Relaxed structures from a DFT study of interstitial Co in In3AlAs4 (P-43m)

They can include metastable forms and reference structures, such as a clean host or a free molecule. Learned potentials proposed many of the starting structures, and made any amorphous part.

A periodic cell (Al6As24CoIn18, charge +3, atomic moments summing to 3.2 μB), relaxed in r2SCAN+rVV10:
49
Lattice="-5.9727 -5.9727 5.9727 -5.9727 5.9727 5.9727 -5.9727 0 -11.9455" pbc="T T T"
As -7.378 1.392 -7.445
In -8.955 -2.856 -5.978
Al -5.972 0.006 -5.963
In -8.957 2.853 -5.976
As -10.485 -4.589 -4.583
As -4.543 1.451 -4.572
As -7.367 -1.424 -4.517
As -10.535 1.392 -4.503
In -8.917 0.009 -2.974
In -3.029 0 -2.987
In -11.927 3.035 -3.035
In -11.959 -2.935 -2.94
In -5.911 2.956 -2.943
As -16.458 -1.39 -1.384
As -10.454 -1.44 -1.44
As -4.561 -1.425 -1.432
As -13.399 1.38 -1.388
As -7.396 1.449 -1.428
As -10.542 4.5 -1.384
In -8.925 -2.988 0.013
Co -14.938 0.006 0
Al -11.833 -0.002 -0.006
Al -5.973 0.006 -0.003
Al -0.104 -0.001 0.004
In -8.927 2.977 0.026
As -13.402 -1.391 1.376
As -7.381 -1.427 1.427
As -1.484 -1.442 1.438
As -10.48 1.429 1.448
As -4.542 1.446 1.419
As -7.406 4.581 1.444
In -6.027 2.952 2.935
In -5.994 -3 2.98
In -8.909 -0.001 2.983
In -3.023 0.01 2.968
In -11.918 2.969 2.985
In -14.932 -0.027 3.115
As -7.428 -4.544 4.521
As -10.507 -1.39 4.527
As -4.573 -1.421 4.514
As -13.349 1.439 4.549
As -7.394 1.451 4.568
In -8.985 -2.996 5.939
Al -11.943 -0.008 5.972
Al -5.968 0.005 5.962
In -8.987 2.987 5.951
As -7.375 -1.473 7.353
As -10.535 1.442 7.392
In -8.95 -0.02 8.825

A periodic cell (Al6As24CoIn18, charge +1, atomic moments summing to 1.9 μB), relaxed in r2SCAN+rVV10:
49
Lattice="-5.9727 -5.9727 5.9727 -5.9727 5.9727 5.9727 -5.9727 0 -11.9455" pbc="T T T"
As -7.376 1.429 -7.438
In -8.926 -2.858 -5.993
Al -5.958 0.047 -5.967
In -8.958 2.944 -6.007
As -10.534 -4.536 -4.562
As -13.338 -1.446 -4.571
As -7.358 -1.391 -4.53
As -10.511 1.436 -4.537
As -4.53 1.475 -4.547
In -8.928 0.036 -2.99
In -2.986 0.017 -3.005
In -11.883 3.077 -3.025
In -11.918 -2.925 -2.946
As -13.34 1.434 -1.495
As -16.463 -1.42 -1.445
As -10.454 -1.401 -1.426
As -4.521 -1.408 -1.435
As -7.382 1.454 -1.429
As -10.5 4.558 -1.388
In -8.921 -2.96 0.019
Al -11.893 0.025 -0.004
Al -5.949 0.014 -0.007
In -8.924 2.994 0.013
Co -14.516 0.453 0.422
As -13.343 -1.464 1.407
As -7.363 -1.41 1.434
As -1.431 -1.418 1.403
As -10.49 1.444 1.431
As -4.535 1.454 1.416
As -7.39 4.571 1.425
In -2.977 0.022 2.947
In -5.952 -2.98 2.986
In -8.918 0.019 2.974
In -11.906 3.005 2.98
In -5.969 3.002 2.97
In -11.867 -2.968 3.055
In -14.893 0.013 3.086
As -7.394 -4.535 4.515
As -4.537 -1.388 4.514
As -7.382 1.449 4.535
As -10.468 -1.377 4.56
As -13.33 1.471 4.556
In -8.939 -2.995 5.958
Al -11.925 0.021 5.984
Al -5.965 0.02 5.964
In -8.95 2.989 5.951
As -10.497 1.45 7.398
In -8.946 -0.019 8.893
Al -11.954 -0.002 11.907

A periodic cell (Al6As24CoIn18, charge -1), relaxed in r2SCAN+rVV10:
49
Lattice="-5.9727 -5.9727 5.9727 -5.9727 5.9727 5.9727 -5.9727 0 -11.9455" pbc="T T T"
As -10.48 -1.454 -7.383
As -7.374 1.43 -7.445
Al -11.924 -0.021 -5.957
Al -5.952 0.039 -5.983
In -8.983 2.922 -5.995
In -8.881 -2.937 -5.923
As -10.506 -4.619 -4.611
As -13.337 -1.485 -4.558
As -7.373 -1.339 -4.511
As -10.557 1.437 -4.501
As -4.582 1.496 -4.527
In -11.842 -3.013 -3.014
In -14.895 -0.033 -3.017
In -3.043 0.014 -3.004
In -11.979 3.049 -2.956
In -8.981 0.029 -2.948
As -4.576 -1.456 -1.462
As -13.358 1.377 -1.463
As -16.465 -1.443 -1.449
As -10.532 -1.408 -1.395
As -7.395 1.443 -1.411
As -10.483 4.573 -1.431
In -8.963 -2.946 0.037
Al -5.963 -0.01 -0.005
In -8.948 3.004 0.009
Al -11.961 0.045 0.051
Co -14.323 0.577 0.548
As -13.403 -1.467 1.363
As -1.45 -1.422 1.397
As -10.465 1.427 1.445
As -4.548 1.421 1.423
As -7.415 4.568 1.441
As -7.374 -1.419 1.463
In -11.99 2.943 2.936
In -5.95 -3 3.001
In -11.977 -2.911 3.028
In -14.858 0.044 3.033
In -8.913 0.025 3.015
In -2.985 -0.004 2.984
In -5.977 2.992 2.976
As -7.422 -4.56 4.507
As -10.494 -1.396 4.564
As -7.372 1.437 4.575
As -13.351 1.465 4.624
Al -5.983 5.952 5.929
In -8.952 -3.007 5.965
Al -11.929 0.015 6.01
In -8.978 2.991 5.957
As -10.491 1.426 7.416

A periodic cell (Al6As24CoIn18, charge -1, atomic moments summing to 1.6 μB), relaxed in r2SCAN+rVV10:
49
Lattice="-5.9727 -5.9727 5.9727 -5.9727 5.9727 5.9727 -5.9727 0 -11.9455" pbc="T T T"
As -7.376 1.425 -7.453
As -10.49 -1.428 -7.384
Al -11.946 -0.011 -5.968
Al -5.96 0.055 -5.967
In -8.973 2.934 -6.018
In -8.869 -2.877 -5.917
As -10.52 -4.615 -4.632
As -13.336 -1.482 -4.556
As -7.354 -1.335 -4.479
As -10.53 1.427 -4.535
As -4.553 1.475 -4.522
In -11.833 -2.992 -3
In -5.957 -2.977 -2.977
In -3.008 0.004 -3.005
In -11.923 3.043 -2.979
In -8.98 0.033 -2.943
As -13.392 1.421 -1.485
As -10.529 -1.388 -1.378
As -4.538 -1.418 -1.416
As -7.405 1.43 -1.387
As -10.492 4.588 -1.411
In -8.961 -2.939 0.041
Al -11.991 0.036 0.049
Al -5.968 0.002 0.01
In -8.961 2.996 0.018
Co -14.429 0.522 0.46
As -13.387 -1.495 1.39
As -10.516 1.437 1.449
As -4.537 1.415 1.42
As -7.404 4.54 1.439
As -7.372 -1.413 1.46
In -5.955 -2.992 3.013
In -14.862 0.018 3.029
In -8.946 0.014 2.994
In -2.976 -0.019 2.966
In -5.95 2.978 2.977
In -11.947 -2.955 3.063
As -7.408 -4.563 4.517
As -7.389 1.428 4.545
As -10.493 -1.399 4.583
As -13.358 1.476 4.592
Al -5.994 5.935 5.929
In -8.942 -3.014 5.967
Al -11.951 0.014 5.998
In -8.967 2.967 5.962
As -10.52 1.43 7.407
As -7.412 4.524 7.371
In -8.933 -0.031 8.903
As -10.496 -1.429 10.494

A periodic cell (Al6As24CoIn18, charge -3), relaxed in r2SCAN+rVV10:
49
Lattice="-5.9727 -5.9727 5.9727 -5.9727 5.9727 5.9727 -5.9727 0 -11.9455" pbc="T T T"
As -7.371 1.468 -7.517
As -10.508 -1.431 -7.388
As -10.489 4.507 -7.409
Al -5.936 0.159 -6
In -8.974 2.866 -5.969
In -8.836 -2.802 -5.887
Al -11.95 -0.011 -5.944
As -10.456 -4.688 -4.687
As -13.329 -1.511 -4.575
As -7.32 -1.146 -4.499
As -10.589 1.425 -4.482
In -11.759 -3.058 -3.089
In -14.852 -0.063 -2.999
In -3.144 -0.061 -2.94
In -8.968 0.091 -2.903
In -12.035 2.993 -2.926
As -4.791 -1.599 -1.613
As -10.525 -1.405 -1.4
As -13.381 1.345 -1.412
As -7.344 1.503 -1.409
As -10.534 4.563 -1.406
Al -5.898 -0.032 -0.056
In -8.893 3.047 0.011
In -8.908 -2.891 0.05
Al -11.9 0.114 0.133
Co -14.059 0.91 0.869
As -13.49 -1.41 1.329
As -10.49 -4.43 1.433
As -4.534 1.429 1.411
As -7.303 -1.399 1.492
As -10.28 1.424 1.469
As -7.4 4.583 1.501
In -12.604 2.35 2.322
In -12.008 -2.867 2.928
In -5.936 -3.049 3.006
In -2.98 -0.014 2.963
In -5.967 2.977 2.992
In -8.843 -0.002 3.076
In -14.859 0.077 3.155
As -7.445 -4.612 4.493
As -10.513 -1.403 4.564
As -7.373 1.476 4.624
As -13.291 1.466 4.759
In -8.941 -3.012 5.933
In -9.094 3.066 5.886
Al -6.018 5.916 5.943
Al -11.897 0.002 6.088
As -10.432 1.407 7.441
As -7.461 4.497 7.358

A periodic cell (Al6As24CoIn18, charge -2, atomic moments summing to 0.9 μB), relaxed in r2SCAN+rVV10:
49
Lattice="-5.9727 -5.9727 5.9727 -5.9727 5.9727 5.9727 -5.9727 0 -11.9455" pbc="T T T"
In -8.952 0.012 -8.964
As -7.372 1.473 -7.466
As -10.506 4.524 -7.407
Al -5.942 0.127 -5.973
In -8.965 2.935 -5.971
In -8.89 -2.814 -5.949
Al -11.939 0.02 -5.944
As -10.477 -4.619 -4.607
As -13.334 -1.462 -4.557
As -7.347 -1.221 -4.519
As -10.541 1.446 -4.492
In -11.822 -3.004 -3.043
In -14.878 -0.036 -2.98
In -11.994 3.034 -2.972
In -3.127 -0.066 -2.905
In -8.946 0.072 -2.919
As -4.794 -1.606 -1.616
As -10.499 -1.42 -1.412
As -13.331 1.381 -1.445
As -7.349 1.481 -1.396
As -10.54 4.543 -1.382
Al -5.886 -0.041 -0.053
In -8.901 -2.922 0.04
In -8.895 3.03 0.028
Al -11.882 0.065 0.081
Co -14.122 0.831 0.77
As -10.471 -4.463 1.442
As -13.405 -1.439 1.39
As -1.478 -1.429 1.391
As -10.31 1.395 1.447
As -4.531 1.435 1.418
As -7.323 -1.399 1.475
As -7.403 4.588 1.503
In -12.63 2.298 2.283
In -5.958 -3.038 2.988
In -11.945 -2.927 2.984
In -5.979 2.973 2.984
In -14.884 0.022 3.145
In -8.854 0 3.069
As -7.434 -4.584 4.518
As -4.566 -1.413 4.532
As -10.5 -1.399 4.576
As -7.385 1.485 4.621
As -13.306 1.438 4.712
In -9.082 3.091 5.888
In -8.936 -2.995 5.961
Al -5.991 5.958 5.959
Al -11.899 0.005 6.08
As -10.431 1.429 7.436

A periodic cell (Al6As24CoIn18, charge -2, atomic moments summing to 2.2 μB), relaxed in r2SCAN+rVV10:
49
Lattice="-5.9727 -5.9727 5.9727 -5.9727 5.9727 5.9727 -5.9727 0 -11.9455" pbc="T T T"
As -7.366 1.467 -7.465
In -8.879 -2.722 -5.989
Al -5.931 0.142 -5.957
In -8.949 2.964 -5.987
Al -11.948 0.046 -5.942
As -10.447 -4.627 -4.645
As -13.317 -1.448 -4.534
As -7.336 -1.207 -4.501
As -10.512 1.454 -4.512
In -11.81 -3.012 -3.044
In -14.902 -0.048 -2.977
In -11.986 3.025 -2.988
In -3.112 -0.084 -2.906
In -8.953 0.08 -2.91
As -4.811 -1.622 -1.648
As -10.507 -1.419 -1.41
As -13.392 1.414 -1.432
As -7.355 1.468 -1.38
As -10.563 4.536 -1.359
Al -5.884 -0.049 -0.078
In -8.9 -2.913 0.043
In -8.894 3.03 0.041
Al -11.889 0.065 0.081
Co -14.186 0.812 0.784
As -10.446 -4.476 1.445
As -13.394 -1.44 1.421
As -1.475 -1.434 1.377
As -4.517 1.412 1.395
As -7.324 -1.379 1.454
As -10.342 1.405 1.454
As -7.384 4.575 1.504
In -12.648 2.315 2.307
In -11.915 -2.957 3.013
In -5.988 -3.036 2.975
In -2.974 0.005 2.97
In -5.964 2.941 2.963
In -8.868 -0.004 3.061
In -14.86 -0.027 3.214
As -7.432 -4.59 4.524
As -4.607 -1.38 4.511
As -4.546 4.506 4.527
As -10.48 -1.409 4.594
As -7.398 1.487 4.61
As -13.288 1.436 4.728
In -9.088 3.104 5.864
Al -6 5.935 5.934
In -8.915 -2.99 5.98
Al -11.874 -0.004 6.094
As -10.426 1.446 7.436

A periodic cell (Al6As24CoIn18, atomic moments summing to 1.1 μB), relaxed in r2SCAN+rVV10:
49
Lattice="-5.9727 -5.9727 5.9727 -5.9727 5.9727 5.9727 -5.9727 0 -11.9455" pbc="T T T"
As -10.501 -1.415 -7.396
As -7.388 1.425 -7.435
Al -11.945 -0.004 -5.966
Al -5.961 0.053 -5.964
In -8.984 2.941 -6.009
In -8.886 -2.857 -5.935
As -10.512 -4.589 -4.617
As -13.337 -1.481 -4.56
As -7.351 -1.347 -4.491
As -10.528 1.428 -4.526
As -4.548 1.481 -4.53
In -11.876 -3.003 -2.99
In -8.963 0.033 -2.955
In -3.015 0.004 -2.999
In -11.918 3.035 -2.977
As -13.398 1.419 -1.484
As -10.516 -1.406 -1.411
As -4.545 -1.434 -1.432
As -7.399 1.446 -1.402
As -10.502 4.572 -1.404
In -8.951 -2.945 0.029
Al -11.967 0.019 0.035
Al -5.963 -0.005 0.005
In -8.954 2.997 0.019
Co -14.373 0.571 0.511
As -13.381 -1.495 1.404
As -10.498 1.423 1.438
As -4.541 1.43 1.421
As -7.408 4.556 1.438
As -7.369 -1.427 1.461
In -5.948 -3.004 3.013
In -14.875 0.015 3.049
In -8.931 0.01 2.993
In -2.983 -0.005 2.966
In -11.942 2.97 2.977
In -5.981 2.978 2.974
In -11.924 -2.956 3.051
As -7.416 -4.56 4.522
As -4.541 4.531 4.518
As -10.496 -1.392 4.569
As -7.393 1.433 4.554
As -13.355 1.463 4.59
Al -5.997 5.941 5.941
In -8.951 -3.004 5.963
Al -11.944 0.016 6
In -8.969 2.976 5.967
As -10.507 1.425 7.413
As -7.414 4.525 7.39
In -8.941 -0.046 8.91

A periodic cell (Al6As24CoIn18, charge +2, atomic moments summing to 2.7 μB), relaxed in r2SCAN+rVV10:
49
Lattice="-5.9727 -5.9727 5.9727 -5.9727 5.9727 5.9727 -5.9727 0 -11.9455" pbc="T T T"
As -7.386 1.395 -7.433
In -8.952 -2.898 -5.978
Al -5.975 0.002 -5.958
In -8.952 2.883 -5.976
As -10.514 -4.577 -4.566
As -4.544 1.442 -4.561
As -7.382 -1.426 -4.522
As -10.526 1.399 -4.522
In -11.973 -2.947 -2.955
In -8.933 0.004 -2.976
In -3.015 0.002 -2.985
In -11.914 3.022 -3.026
As -16.483 -1.398 -1.4
As -10.474 -1.446 -1.442
As -4.555 -1.425 -1.432
As -13.37 1.394 -1.404
As -7.399 1.446 -1.431
As -10.533 4.509 -1.386
In -8.935 -2.99 0.013
Co -14.935 -0.006 0
Al -11.847 0.001 0
Al -5.972 0.006 -0.003
Al -0.089 0.001 0
In -8.932 2.976 0.027
As -13.378 -1.397 1.394
As -7.386 -1.428 1.425
As -1.466 -1.447 1.439
As -4.541 1.444 1.425
As -7.407 4.577 1.436
As -10.487 1.436 1.451
In -6.024 2.962 2.943
In -11.889 -3.006 3.023
In -5.981 -2.993 2.977
In -8.921 0 2.98
In -3.01 0.001 2.971
In -11.929 2.978 2.988
In -14.945 -0.013 3.091
As -7.42 -4.537 4.519
As -10.503 -1.394 4.533
As -4.56 -1.427 4.523
As -13.358 1.437 4.547
As -7.394 1.441 4.557
In -8.98 -2.997 5.94
In -8.977 2.987 5.949
Al -11.94 -0.001 5.972
Al -5.967 0.002 5.957
As -7.385 -1.46 7.357
As -10.522 1.443 7.392
In -8.948 -0.015 8.854

A periodic cell (Al6As24CoIn18, charge +4, atomic moments summing to 3.8 μB), relaxed in r2SCAN+rVV10:
49
Lattice="-5.9727 -5.9727 5.9727 -5.9727 5.9727 5.9727 -5.9727 0 -11.9455" pbc="T T T"
As -7.375 1.384 -7.45
In -8.954 -2.846 -5.978
Al -5.977 0.004 -5.961
In -8.957 2.833 -5.976
As -10.477 -4.599 -4.584
As -4.557 1.458 -4.573
As -7.373 -1.411 -4.511
As -10.54 1.386 -4.499
In -8.923 0.01 -2.962
In -3.03 0.007 -2.995
In -11.931 3.024 -3.04
In -11.955 -2.95 -2.938
As -16.434 -1.399 -1.384
As -10.459 -1.441 -1.429
As -4.561 -1.412 -1.428
As -13.405 1.372 -1.386
As -7.403 1.461 -1.426
As -10.557 4.491 -1.381
In -8.912 -2.999 0.027
Co -14.938 0.035 -0.003
Al -11.846 -0.023 0.016
Al -5.972 0.025 -0.003
Al -0.091 -0.017 -0.019
In -8.931 2.973 0.037
As -13.427 -1.4 1.379
As -7.381 -1.414 1.423
As -1.479 -1.44 1.426
As -4.537 1.46 1.418
As -7.41 4.585 1.437
As -10.492 1.431 1.454
In -6.02 2.965 2.936
In -11.891 -3.005 3.027
In -5.978 -2.998 2.983
In -8.909 0.007 2.989
In -3.02 0.009 2.956
In -11.934 2.974 2.982
In -14.933 -0.04 3.127
As -7.419 -4.542 4.515
As -10.503 -1.388 4.532
As -4.57 -1.411 4.508
As -13.35 1.438 4.552
As -7.38 1.461 4.57
In -8.981 -3 5.928
In -9 2.978 5.938
Al -11.94 -0.005 5.973
Al -5.964 0.004 5.961
As -7.359 -1.482 7.351
As -10.53 1.441 7.39
In -8.946 -0.035 8.815

A periodic cell (Al6As24CoIn18, charge +1, atomic moments summing to 1.9 μB), relaxed in r2SCAN+rVV10:
49
Lattice="-5.9727 -5.9727 5.9727 -5.9727 5.9727 5.9727 -5.9727 0 -11.9455" pbc="T T T"
As -7.444 1.419 -7.409
In -9.084 -3.039 -5.974
Al -11.954 -0.015 -5.959
Al -6.019 0.012 -5.983
In -8.986 2.976 -5.985
As -7.418 -1.502 -4.596
As -10.558 -4.609 -4.497
As -10.492 1.384 -4.546
As -4.563 1.387 -4.542
In -11.98 2.953 -3.083
In -11.977 -3.01 -2.983
In -8.965 -0.052 -2.966
In -3.005 -0.032 -2.985
In -5.97 2.969 -3.012
As -7.393 1.4 -1.459
As -10.549 -1.456 -1.431
As -4.579 -1.445 -1.439
As -13.39 1.449 -1.42
As -10.605 4.488 -1.416
In -9.011 -3.012 0.005
Al -11.961 -0.006 0
Al -5.986 -0.011 0.006
Al -0.042 -0.014 -0.003
In -8.921 2.945 -0.008
Co -11.692 2.695 0.197
As -13.387 -1.459 1.415
As -7.408 -1.476 1.404
As -1.48 -1.444 1.403
As -4.554 1.389 1.449
As -7.418 4.522 1.43
As -10.439 1.289 1.537
In -5.998 -3.031 2.974
In -14.928 -0.064 2.997
In -3.006 -0.045 3.006
In -11.977 2.94 3.032
In -5.97 2.974 2.973
In -8.831 -0.142 3.122
As -7.436 -4.56 4.542
As -4.6 -1.455 4.533
As -10.546 -1.469 4.567
As -13.422 1.391 4.568
As -7.383 1.448 4.575
As -4.57 4.54 4.552
In -8.987 -3.026 5.996
Al -11.958 -0.015 5.986
In -9.008 2.967 5.96
As -7.41 -1.454 7.398
As -10.521 1.404 7.41
In -8.976 -0.051 8.948

A periodic cell (Al6As24CoIn18, charge +1, atomic moments summing to 1.9 μB), relaxed in r2SCAN+rVV10:
49
Lattice="-5.9727 -5.9727 5.9727 -5.9727 5.9727 5.9727 -5.9727 0 -11.9455" pbc="T T T"
In -8.905 -0.048 -9.001
As -7.346 1.402 -7.467
In -8.956 -3.006 -6.001
Al -11.895 0.019 -6.014
Al -5.93 0.005 -5.998
Co -11.636 2.647 -5.961
In -8.858 2.953 -6.014
As -10.482 -4.572 -4.567
As -7.347 -1.471 -4.607
As -4.502 1.408 -4.554
As -10.404 1.345 -4.455
In -11.891 -2.991 -3.033
In -14.867 -0.058 -3.035
In -2.951 -0.035 -3.01
In -8.789 -0.128 -2.917
In -11.924 2.956 -2.949
As -4.537 -1.439 -1.468
As -10.491 4.542 -1.459
As -10.485 -1.452 -1.442
As -13.376 1.392 -1.44
As -7.341 1.446 -1.436
In -8.931 -3.02 -0.021
Al -11.906 -0.006 -0.023
Al -5.93 -0.001 -0.022
In -8.949 2.972 -0.041
As -7.347 -1.459 1.385
As -13.327 -1.444 1.399
As -10.475 1.418 1.402
As -4.476 1.402 1.398
As -7.393 4.533 1.375
In -8.936 -0.069 2.91
In -14.895 -0.031 2.949
In -5.961 2.958 2.879
In -11.892 -2.992 2.954
In -5.951 -2.999 2.977
In -11.915 2.955 2.953
As -7.392 -4.554 4.511
As -10.486 -1.424 4.522
As -4.511 -1.433 4.51
As -13.355 1.414 4.504
As -7.401 1.434 4.504
As -4.559 4.511 4.523
In -8.929 -2.988 5.931
Al -11.933 -0.004 5.94
In -9.03 2.934 5.936
As -7.344 -1.45 7.346
As -7.344 4.458 7.317
As -10.512 1.379 7.421
Al -11.926 0.019 11.908

A periodic cell (Al6As24CoIn18, atomic moments summing to 1.1 μB), relaxed in r2SCAN+rVV10:
49
Lattice="-5.9727 -5.9727 5.9727 -5.9727 5.9727 5.9727 -5.9727 0 -11.9455" pbc="T T T"
As -7.409 1.424 -7.433
In -8.946 -2.989 -5.996
Al -11.927 0 -5.986
Al -5.983 0.01 -5.991
In -8.945 2.98 -5.979
Al -11.938 5.967 -5.954
As -10.511 -4.524 -4.558
As -7.394 -1.431 -4.572
As -4.555 1.422 -4.552
As -10.494 1.418 -4.549
As -13.348 4.532 -4.538
In -11.948 -2.978 -3
In -8.947 -0.024 -2.995
In -2.98 -0.012 -3.015
In -11.927 2.968 -2.994
In -14.935 -0.034 -2.948
As -7.378 1.423 -1.475
As -4.523 -1.456 -1.443
As -10.504 -1.445 -1.433
As -13.361 1.424 -1.442
As -10.517 4.521 -1.409
In -8.968 -3.033 -0.014
Al -11.931 -0.003 -0.013
Al -5.948 0.009 -0.045
In -8.915 2.962 -0.022
Co -6.357 -3.489 0.492
As -13.379 -1.41 1.419
As -7.344 -1.427 1.388
As -10.466 1.402 1.395
As -4.523 1.423 1.402
As -7.389 4.532 1.415
In -11.894 2.991 2.909
In -11.939 -2.961 2.967
In -8.961 -0.062 2.98
In -14.986 -0.024 2.978
In -2.995 -0.022 2.962
In -5.958 2.964 2.951
In -6.002 -3.068 3.071
As -13.33 1.425 4.445
As -4.547 -1.447 4.528
As -7.367 1.391 4.486
As -4.566 4.52 4.548
As -7.44 -4.591 4.592
As -10.538 -1.418 4.561
In -8.873 2.977 5.922
In -8.96 -2.964 5.974
Al -11.98 0.046 5.99
As -7.399 -1.41 7.396
As -10.422 1.448 7.37

A periodic cell (Al12As48CoIn36, charge +1, atomic moments summing to 1.9 μB), relaxed in r2SCAN+rVV10:
97
Lattice="5.9727 11.9455 5.9727 5.9727 5.9727 -11.9455 -5.9727 11.9455 -5.9727" pbc="T T T"
As 1.382 19.338 -16.501
In 2.991 17.915 -14.828
As 4.528 13.364 -13.367
As 1.405 16.462 -13.365
As 4.565 19.363 -13.35
Al 5.974 11.946 -11.94
In 2.984 14.925 -11.93
Al 0 17.923 -11.945
Al 5.977 17.918 -11.924
In 2.992 20.907 -11.92
As 4.55 10.507 -10.526
As 1.419 13.365 -10.503
As -1.446 16.5 -10.529
As 4.544 16.485 -10.516
As 1.426 19.342 -10.516
As 4.551 22.464 -10.508
As 7.389 25.298 -10.516
In 2.994 11.939 -8.958
In 5.975 14.932 -8.958
In 0.053 15.012 -8.984
In 2.997 17.927 -8.963
In 5.979 20.907 -8.954
In 2.984 23.891 -8.962
In 5.96 26.866 -8.978
In 5.971 9.013 -8.908
As -1.412 13.358 -7.464
As 4.549 7.395 -7.413
As 1.43 10.505 -7.414
As 7.433 10.538 -7.38
As 4.551 13.366 -7.407
As 1.452 16.508 -7.376
As 7.401 16.488 -7.404
As 4.551 19.346 -7.404
As 1.429 22.462 -7.406
As 7.407 22.466 -7.396
As 4.545 25.316 -7.406
In 2.994 8.962 -5.981
Al 0.037 11.94 -5.978
Al 5.974 11.95 -5.965
In 3.006 14.921 -5.973
In 8.948 14.924 -5.979
In -2.978 15.035 -5.981
Al 0.005 17.939 -5.975
Al 5.973 17.912 -5.978
Al 11.909 17.893 -5.997
In 2.985 20.898 -5.989
In 8.955 20.895 -5.976
Al 5.972 23.89 -5.979
Co -2.606 12.345 -5.574
As 1.418 7.416 -4.556
As -1.417 10.457 -4.561
As 4.549 10.513 -4.551
As 10.505 16.48 -4.551
As 7.398 19.342 -4.551
As 4.554 22.446 -4.565
As 1.433 13.373 -4.549
As 7.4 13.374 -4.541
As -1.406 16.515 -4.531
As 4.551 16.486 -4.549
As 1.435 19.351 -4.546
In 2.971 23.872 -3.055
In 2.983 5.992 -2.994
In 5.976 8.962 -2.989
In 3.003 11.952 -2.998
In 0.008 14.925 -2.994
In 5.977 14.936 -2.986
In 2.982 17.904 -3
In 8.955 17.919 -2.998
In -0.006 20.899 -2.998
In 5.972 20.897 -2.996
In 0.054 8.937 -2.911
As 1.407 4.554 -1.457
As 4.544 7.405 -1.434
As 1.451 10.545 -1.412
As 4.547 13.378 -1.434
As 1.428 16.484 -1.434
As 7.405 16.496 -1.43
As 4.551 19.326 -1.45
As -1.42 19.353 -1.423
As 1.441 22.462 -1.433
In 2.996 8.959 0.006
Al 5.967 11.938 -0.015
In 2.985 14.927 -0.008
In 8.959 14.927 -0.017
Al -0.005 17.902 -0.008
Al 5.971 17.91 -0.002
In 2.969 20.839 -0.026
As 1.427 7.404 1.424
As 4.547 10.522 1.427
As 1.43 13.38 1.432
As 7.388 13.379 1.404
As 4.545 16.484 1.42
In 2.992 5.999 2.987
In 2.978 11.941 2.979
In 5.96 14.915 2.974
In 2.987 17.905 2.978
As 4.534 13.369 4.534

A periodic cell (Al12As48CoIn36, atomic moments summing to 1.1 μB), relaxed in r2SCAN+rVV10:
97
Lattice="5.9727 11.9455 5.9727 5.9727 5.9727 -11.9455 -5.9727 11.9455 -5.9727" pbc="T T T"
In 3.047 17.949 -14.833
As 1.435 16.49 -13.384
As 4.592 19.38 -13.311
In -2.975 14.93 -11.954
Al 0.005 17.923 -11.963
In 3.001 8.954 -11.949
Al 0.009 11.95 -11.948
In 2.983 14.927 -11.949
Al 5.995 17.919 -11.917
In 2.995 20.918 -11.917
As 4.56 10.509 -10.521
As 1.424 13.38 -10.507
As -1.43 16.507 -10.534
As 4.551 16.48 -10.524
As 1.43 19.341 -10.522
As 4.556 22.471 -10.503
In 2.995 5.974 -8.971
In 0.008 8.962 -8.963
In 6.017 8.961 -8.968
In 2.981 11.93 -8.963
In 5.977 14.924 -8.964
In 0.029 14.994 -8.964
In 3.001 17.921 -8.971
In 0.005 20.904 -8.967
In 5.989 20.909 -8.954
In 2.995 23.903 -8.956
In 5.983 26.882 -8.981
As -1.412 13.346 -7.478
As 4.56 7.408 -7.425
As 1.411 10.527 -7.396
As 7.427 10.519 -7.402
As 4.553 13.357 -7.416
As 1.458 16.502 -7.384
As 7.406 16.484 -7.411
As 4.557 19.343 -7.411
As 1.435 22.462 -7.411
As 7.416 22.467 -7.396
As 4.562 25.328 -7.407
Al 0.008 5.969 -5.979
In 2.986 8.964 -5.998
Al 5.978 11.935 -5.979
Al -0.02 11.965 -5.961
In 3.015 14.918 -5.976
In 8.956 14.923 -5.979
In -2.943 14.997 -5.98
Al 0.019 17.938 -5.979
Al 5.986 17.916 -5.981
In 3 20.904 -5.99
Co -2.455 12.456 -5.443
As 1.423 7.418 -4.555
As -1.443 10.452 -4.577
As 4.55 10.508 -4.558
As -4.561 13.328 -4.592
As 1.444 13.372 -4.556
As 7.402 13.365 -4.55
As 4.563 16.486 -4.558
As 10.513 16.482 -4.56
As 7.408 19.348 -4.551
As 1.448 19.351 -4.556
As 4.556 22.455 -4.564
As -1.395 16.527 -4.539
In 2.982 5.982 -3.001
In 3.007 11.955 -3.004
In 0.003 14.916 -3.007
In 5.986 14.934 -2.991
In -2.974 17.935 -2.988
In 2.99 17.9 -3.005
In 0.001 20.894 -3.005
In 2.969 23.868 -3.029
In 0.027 8.967 -2.95
As 4.558 19.32 -1.459
As 1.432 4.54 -1.44
As -1.427 7.396 -1.43
As 4.549 7.399 -1.441
As 1.449 10.543 -1.425
As 4.554 13.378 -1.437
As 1.43 16.481 -1.441
As 7.415 16.492 -1.432
As -1.419 19.348 -1.427
As 1.434 22.443 -1.445
Al 0.006 5.965 -0.003
In 2.993 8.954 -0.011
Al 5.972 11.938 -0.015
In 2.995 14.936 -0.01
Al 0.003 17.902 -0.009
In 2.978 20.846 -0.035
As 1.433 7.399 1.419
As 4.547 10.512 1.414
As 1.447 13.383 1.434
As 7.397 13.372 1.404
As 4.558 16.486 1.422
As 1.422 19.325 1.423
In 2.991 11.939 2.975
In 5.979 14.918 2.98
In 2.995 17.912 2.977
As 4.541 13.366 4.526
Al 5.957 11.921 5.937
